Relaxed structures from a DFT study of CH2NCH2 adsorbed on Ni-terminated δ-Ni2Si(100) (axes b < a < c)

They can include metastable forms and reference structures, such as a clean host or a free molecule. Learned potentials proposed many of the starting structures, and made any amorphous part.

A slab (C2H4NNi48Si24), relaxed in rev-vdW-DF2 with the first 32 atoms held:
79
Lattice="10.2355 0 0 -0.551 10.2207 0 0 0 22.5" pbc="T T F"
Ni 0.311 1.679 6
Ni 7.85 4.234 6
Ni 5.154 6.789 6
Ni 2.457 9.344 6
Ni 4.737 0.949 6.646
Ni 2.041 3.504 6.646
Ni 9.58 6.059 6.646
Ni 6.883 8.614 6.646
Si 9.008 0.055 6.872
Si 6.311 2.61 6.872
Si 3.615 5.165 6.872
Si 0.918 7.72 6.872
Si 2.542 1.332 7.232
Si -0.155 3.887 7.232
Si 7.384 6.443 7.232
Si 4.687 8.998 7.232
Ni 8.507 2.226 7.459
Ni 5.81 4.782 7.459
Ni 3.114 7.337 7.459
Ni 0.417 9.892 7.459
Ni 6.777 0.401 8.104
Ni 4.081 2.956 8.104
Ni 1.384 5.511 8.104
Ni 8.923 8.067 8.104
Ni 0.762 2.154 8.508
Ni 8.3 4.709 8.508
Ni 5.604 7.264 8.508
Ni 2.907 9.819 8.508
Ni 9.268 0.329 9.154
Ni 6.571 2.884 9.154
Ni 3.874 5.439 9.154
Ni 1.178 7.994 9.154
Si 7.132 8.883 9.254
Si 4.99 1.227 9.36
Si 2.301 3.778 9.351
Si 9.849 6.326 9.355
Si 8.731 2.468 9.78
Si 6.032 5.015 9.796
Si 3.333 7.574 9.797
Si 0.645 10.123 9.788
Ni 2.775 1.579 9.935
Ni 0.081 4.133 9.935
Ni 7.622 6.685 9.883
Ni 4.912 9.244 9.915
Ni 7.159 0.856 10.547
Ni 4.496 3.393 10.539
Ni 1.799 5.951 10.542
Ni 9.356 8.466 10.578
Ni 0.357 1.724 11.042
Ni 7.902 4.285 11.026
Ni 2.504 9.405 11.035
Ni 5.169 6.809 11.082
Ni 6.857 8.589 11.44
Ni 4.748 0.904 11.604
Ni 2.03 3.49 11.581
Ni 9.544 6.057 11.597
Si 8.976 0.021 11.984
Ni 8.479 2.223 12.204
Ni 5.8 4.714 12.228
Si 7.349 6.421 12.179
Ni 3.047 7.33 12.227
Si 4.689 8.965 12.248
Ni 0.41 9.865 12.225
Si 2.54 1.32 12.263
Si 6.241 2.482 12.34
Si -0.163 3.884 12.266
Si 3.563 5.112 12.282
Si 0.791 7.644 12.361
Ni 4.045 2.921 12.906
Ni 1.354 5.475 12.908
Ni 6.859 0.253 12.971
Ni 8.766 8.113 12.981
N 7.733 8.528 14.597
C 7.139 9.849 14.677
H 8.491 0.362 14.847
H 7.774 6.609 15.35
C 7.363 7.617 15.43
H 6.393 9.898 15.491
H 6.631 7.841 16.217

A slab (C2H4NNi48Si24), relaxed in rev-vdW-DF2 with the first 32 atoms held:
79
Lattice="10.2355 0 0 -0.551 10.2207 0 0 0 22.5" pbc="T T F"
Ni 0.311 1.679 6
Ni 7.85 4.234 6
Ni 5.154 6.789 6
Ni 2.457 9.344 6
Ni 4.737 0.949 6.646
Ni 2.041 3.504 6.646
Ni 9.58 6.059 6.646
Ni 6.883 8.614 6.646
Si 9.008 0.055 6.872
Si 6.311 2.61 6.872
Si 3.615 5.165 6.872
Si 0.918 7.72 6.872
Si 2.542 1.332 7.232
Si -0.155 3.887 7.232
Si 7.384 6.443 7.232
Si 4.687 8.998 7.232
Ni 8.507 2.226 7.459
Ni 5.81 4.782 7.459
Ni 3.114 7.337 7.459
Ni 0.417 9.892 7.459
Ni 6.777 0.401 8.104
Ni 4.081 2.956 8.104
Ni 1.384 5.511 8.104
Ni 8.923 8.067 8.104
Ni 0.762 2.154 8.508
Ni 8.3 4.709 8.508
Ni 5.604 7.264 8.508
Ni 2.907 9.819 8.508
Ni 9.268 0.329 9.154
Ni 6.571 2.884 9.154
Ni 3.874 5.439 9.154
Ni 1.178 7.994 9.154
Si 9.831 6.326 9.265
Si 4.997 1.223 9.351
Si 2.307 3.771 9.353
Si 7.135 8.894 9.352
Si 8.729 2.463 9.793
Si 6.03 5.018 9.798
Si 3.342 7.572 9.783
Si 0.64 10.131 9.78
Ni 2.775 1.577 9.935
Ni 0.081 4.131 9.9
Ni 7.61 6.689 9.905
Ni 4.921 9.246 9.937
Ni 7.195 0.84 10.54
Ni 4.496 3.394 10.539
Ni 1.823 5.912 10.557
Ni 9.308 8.517 10.567
Ni 0.358 1.724 11.029
Ni 5.198 6.848 11.033
Ni 2.503 9.389 11.044
Ni 7.868 4.26 11.079
Ni 9.549 6.037 11.455
Ni 4.723 0.936 11.583
Ni 2.003 3.502 11.593
Ni 6.887 8.575 11.595
Si 0.889 7.684 11.978
Ni 8.488 2.169 12.227
Si -0.186 3.855 12.204
Ni 5.742 4.774 12.228
Si 7.371 6.419 12.23
Ni 3.103 7.304 12.221
Ni 0.394 9.887 12.209
Si 2.532 1.329 12.266
Si 6.252 2.558 12.287
Si 3.483 5.089 12.336
Si 4.682 8.985 12.268
Si 8.385 10.165 12.308
Ni 6.74 0.367 12.904
Ni 4.043 2.922 12.909
Ni 1.183 5.552 12.969
Ni 8.968 7.965 12.982
H 9.478 5.342 14.63
C 0.115 6.008 14.602
N -0.365 7.376 14.609
H 0.782 5.81 15.462
C 0.057 8.199 15.505
H -0.279 9.236 15.487
H 0.762 7.87 16.28

A slab (C2H4NNi48Si24), relaxed in rev-vdW-DF2 with the first 32 atoms held:
79
Lattice="10.2355 0 0 -0.551 10.2207 0 0 0 22.5" pbc="T T F"
Ni 0.311 1.679 6
Ni 7.85 4.234 6
Ni 5.154 6.789 6
Ni 2.457 9.344 6
Ni 4.737 0.949 6.646
Ni 2.041 3.504 6.646
Ni 9.58 6.059 6.646
Ni 6.883 8.614 6.646
Si 9.008 0.055 6.872
Si 6.311 2.61 6.872
Si 3.615 5.165 6.872
Si 0.918 7.72 6.872
Si 2.542 1.332 7.232
Si -0.155 3.887 7.232
Si 7.384 6.443 7.232
Si 4.687 8.998 7.232
Ni 8.507 2.226 7.459
Ni 5.81 4.782 7.459
Ni 3.114 7.337 7.459
Ni 0.417 9.892 7.459
Ni 6.777 0.401 8.104
Ni 4.081 2.956 8.104
Ni 1.384 5.511 8.104
Ni 8.923 8.067 8.104
Ni 0.762 2.154 8.508
Ni 8.3 4.709 8.508
Ni 5.604 7.264 8.508
Ni 2.907 9.819 8.508
Ni 9.268 0.329 9.154
Ni 6.571 2.884 9.154
Ni 3.874 5.439 9.154
Ni 1.178 7.994 9.154
Si 9.835 6.32 9.244
Si 4.996 1.225 9.348
Si 7.134 8.898 9.342
Si 2.306 3.769 9.363
Si 8.731 2.464 9.793
Si 6.029 5.019 9.794
Si 3.348 7.574 9.779
Si 0.637 10.135 9.786
Ni 2.775 1.575 9.933
Ni 0.083 4.123 9.911
Ni 7.615 6.698 9.875
Ni 4.921 9.25 9.932
Ni 7.195 0.841 10.54
Ni 4.493 3.396 10.541
Ni 1.833 5.907 10.545
Ni 9.305 8.525 10.591
Ni 0.358 1.722 11.046
Ni 5.212 6.855 11.039
Ni 2.501 9.392 11.045
Ni 7.867 4.267 11.071
Ni 9.554 6.038 11.43
Ni 4.725 0.939 11.58
Ni 1.993 3.507 11.607
Ni 6.897 8.584 11.586
Si 0.897 7.687 11.939
Ni 8.488 2.185 12.219
Si -0.194 3.898 12.245
Ni 5.745 4.777 12.225
Si 7.382 6.412 12.176
Ni 3.116 7.31 12.207
Ni 0.394 9.874 12.236
Si 2.529 1.326 12.26
Si 6.25 2.563 12.283
Si 3.49 5.088 12.331
Si 4.69 8.993 12.26
Si 8.394 10.181 12.292
Ni 6.749 0.374 12.9
Ni 4.041 2.922 12.907
Ni 1.213 5.595 12.957
Ni 8.966 7.929 13.02
C 0.555 6.308 14.727
N 9.753 7.259 14.705
H 8.181 5.829 14.808
C 8.466 6.894 14.767
H 1.513 6.777 14.999
H 7.749 7.615 15.175
H 0.318 5.433 15.354

A slab (C2H4NNi48Si24), relaxed in rev-vdW-DF2 with the first 32 atoms held:
79
Lattice="10.2355 0 0 -0.551 10.2207 0 0 0 22.5" pbc="T T F"
Ni 0.311 1.679 6
Ni 7.85 4.234 6
Ni 5.154 6.789 6
Ni 2.457 9.344 6
Ni 4.737 0.949 6.646
Ni 2.041 3.504 6.646
Ni 9.58 6.059 6.646
Ni 6.883 8.614 6.646
Si 9.008 0.055 6.872
Si 6.311 2.61 6.872
Si 3.615 5.165 6.872
Si 0.918 7.72 6.872
Si 2.542 1.332 7.232
Si -0.155 3.887 7.232
Si 7.384 6.443 7.232
Si 4.687 8.998 7.232
Ni 8.507 2.226 7.459
Ni 5.81 4.782 7.459
Ni 3.114 7.337 7.459
Ni 0.417 9.892 7.459
Ni 6.777 0.401 8.104
Ni 4.081 2.956 8.104
Ni 1.384 5.511 8.104
Ni 8.923 8.067 8.104
Ni 0.762 2.154 8.508
Ni 8.3 4.709 8.508
Ni 5.604 7.264 8.508
Ni 2.907 9.819 8.508
Ni 9.268 0.329 9.154
Ni 6.571 2.884 9.154
Ni 3.874 5.439 9.154
Ni 1.178 7.994 9.154
Si 4.992 1.222 9.34
Si 2.3 3.771 9.337
Si 9.836 6.334 9.352
Si 7.143 8.886 9.352
Si 8.744 2.459 9.791
Si 6.037 5.019 9.785
Si 3.333 7.587 9.79
Si 0.64 10.128 9.774
Ni 0.082 4.138 9.915
Ni 7.607 6.679 9.929
Ni 4.924 9.248 9.916
Ni 2.778 1.58 9.952
Ni 7.186 0.844 10.537
Ni 1.803 5.944 10.534
Ni 9.307 8.473 10.513
Ni 4.503 3.399 10.583
Ni 7.912 4.268 11.032
Ni 5.181 6.849 11.033
Ni 0.385 1.732 11.055
Ni 2.504 9.422 11.05
Ni 4.699 0.974 11.577
Ni 2.065 3.464 11.573
Ni 9.565 6.028 11.586
Ni 6.848 8.597 11.585
Ni 0.342 9.815 12.119
Ni 8.504 2.194 12.213
Si 6.28 2.561 12.231
Si -0.128 3.855 12.244
Ni 5.825 4.792 12.191
Si 3.574 5.141 12.194
Ni 3.078 7.338 12.215
Si 4.651 9.025 12.246
Si 7.383 6.442 12.264
Si 0.845 7.635 12.316
Si 8.37 10.2 12.302
Si 2.485 1.27 12.351
Ni 6.731 0.386 12.896
Ni 1.375 5.467 12.888
Ni 8.883 8.03 12.903
Ni 4.135 3.032 12.965
C 2.612 1.278 14.315
H 3.259 0.42 14.562
N 3.322 2.523 14.616
H 1.654 1.197 14.857
C 3.051 3.195 15.673
H 3.551 4.151 15.843
H 2.317 2.828 16.403

A slab (C2H4NNi48Si24), relaxed in rev-vdW-DF2 with the first 32 atoms held:
79
Lattice="10.2355 0 0 -0.551 10.2207 0 0 0 22.5" pbc="T T F"
Ni 0.311 1.679 6
Ni 7.85 4.234 6
Ni 5.154 6.789 6
Ni 2.457 9.344 6
Ni 4.737 0.949 6.646
Ni 2.041 3.504 6.646
Ni 9.58 6.059 6.646
Ni 6.883 8.614 6.646
Si 9.008 0.055 6.872
Si 6.311 2.61 6.872
Si 3.615 5.165 6.872
Si 0.918 7.72 6.872
Si 2.542 1.332 7.232
Si -0.155 3.887 7.232
Si 7.384 6.443 7.232
Si 4.687 8.998 7.232
Ni 8.507 2.226 7.459
Ni 5.81 4.782 7.459
Ni 3.114 7.337 7.459
Ni 0.417 9.892 7.459
Ni 6.777 0.401 8.104
Ni 4.081 2.956 8.104
Ni 1.384 5.511 8.104
Ni 8.923 8.067 8.104
Ni 0.762 2.154 8.508
Ni 8.3 4.709 8.508
Ni 5.604 7.264 8.508
Ni 2.907 9.819 8.508
Ni 9.268 0.329 9.154
Ni 6.571 2.884 9.154
Ni 3.874 5.439 9.154
Ni 1.178 7.994 9.154
Si 7.137 8.871 9.235
Si 4.988 1.232 9.369
Si 2.301 3.779 9.351
Si 9.836 6.327 9.378
Si 8.721 2.484 9.787
Si 6.032 5.01 9.784
Si 3.345 7.568 9.793
Si 0.654 10.135 9.773
Ni 2.766 1.576 9.936
Ni 0.084 4.136 9.926
Ni 7.616 6.686 9.936
Ni 4.927 9.251 9.884
Ni 4.468 3.367 10.522
Ni 1.781 5.962 10.54
Ni 7.16 0.858 10.57
Ni 9.382 8.485 10.56
Ni 0.348 1.755 11.036
Ni 7.915 4.324 11.044
Ni 2.53 9.391 11.02
Ni 5.213 6.816 11.085
Ni 6.912 8.602 11.429
Ni 4.746 0.903 11.621
Ni 2.022 3.503 11.584
Ni 9.498 6.099 11.643
Si 9.019 0.1 11.941
Ni 5.774 4.658 12.15
Ni 8.461 2.255 12.222
Ni 3.076 7.317 12.216
Si 4.699 8.941 12.18
Ni 0.456 9.896 12.185
Si 2.55 1.344 12.266
Si -0.176 3.924 12.263
Si 3.558 5.107 12.285
Si 7.283 6.409 12.337
Si 0.835 7.659 12.277
Si 6.232 2.453 12.407
Ni 4.042 2.926 12.917
Ni 1.35 5.496 12.904
Ni 8.855 8.277 12.934
Ni 6.848 0.198 12.962
C 7.126 6.788 14.306
N 7.597 8.149 14.348
H 6.104 6.651 14.698
C 6.746 9.125 14.668
H 7.842 6.109 14.793
H 7.185 10.129 14.842
H 5.824 8.867 15.201

A slab (C2H4NNi48Si24), relaxed in rev-vdW-DF2 with the first 32 atoms held:
79
Lattice="10.2355 0 0 -0.551 10.2207 0 0 0 22.5" pbc="T T F"
Ni 0.311 1.679 6
Ni 7.85 4.234 6
Ni 5.154 6.789 6
Ni 2.457 9.344 6
Ni 4.737 0.949 6.646
Ni 2.041 3.504 6.646
Ni 9.58 6.059 6.646
Ni 6.883 8.614 6.646
Si 9.008 0.055 6.872
Si 6.311 2.61 6.872
Si 3.615 5.165 6.872
Si 0.918 7.72 6.872
Si 2.542 1.332 7.232
Si -0.155 3.887 7.232
Si 7.384 6.443 7.232
Si 4.687 8.998 7.232
Ni 8.507 2.226 7.459
Ni 5.81 4.782 7.459
Ni 3.114 7.337 7.459
Ni 0.417 9.892 7.459
Ni 6.777 0.401 8.104
Ni 4.081 2.956 8.104
Ni 1.384 5.511 8.104
Ni 8.923 8.067 8.104
Ni 0.762 2.154 8.508
Ni 8.3 4.709 8.508
Ni 5.604 7.264 8.508
Ni 2.907 9.819 8.508
Ni 9.268 0.329 9.154
Ni 6.571 2.884 9.154
Ni 3.874 5.439 9.154
Ni 1.178 7.994 9.154
Si 9.834 6.318 9.284
Si 7.132 8.894 9.336
Si 4.992 1.229 9.364
Si 2.306 3.763 9.374
Si 0.662 10.149 9.731
Si 8.743 2.465 9.8
Si 6.036 5.024 9.793
Si 3.355 7.581 9.773
Ni 0.077 4.123 9.937
Ni 7.626 6.703 9.903
Ni 4.922 9.254 9.942
Ni 2.775 1.583 9.966
Ni 7.186 0.857 10.535
Ni 4.498 3.399 10.542
Ni 1.844 5.884 10.531
Ni 9.341 8.594 10.58
Ni 5.224 6.858 11.024
Ni 2.46 9.405 11.04
Ni 0.36 1.589 11.095
Ni 7.867 4.28 11.06
Ni 9.534 6.054 11.501
Ni 4.721 0.926 11.599
Ni 1.966 3.488 11.63
Ni 6.902 8.592 11.578
Si 0.92 7.695 11.786
Ni 8.483 2.207 12.213
Ni 5.739 4.776 12.222
Si 7.354 6.427 12.233
Ni 3.129 7.309 12.178
Si 8.421 10.209 12.201
Si 2.515 1.301 12.3
Si 6.243 2.559 12.295
Si -0.194 3.895 12.258
Si 3.484 5.078 12.34
Si 4.697 8.991 12.283
Ni 0.435 9.794 12.56
Ni 6.771 0.371 12.895
Ni 4.035 2.917 12.906
Ni 1.267 5.651 12.94
Ni 8.931 7.979 12.985
N -0.069 7.823 14.446
C 0.585 9.047 14.482
C 0.638 6.67 14.663
H 1.639 9.025 14.805
H 0.006 5.803 14.899
H -0.016 9.854 14.923
H 1.551 6.778 15.267
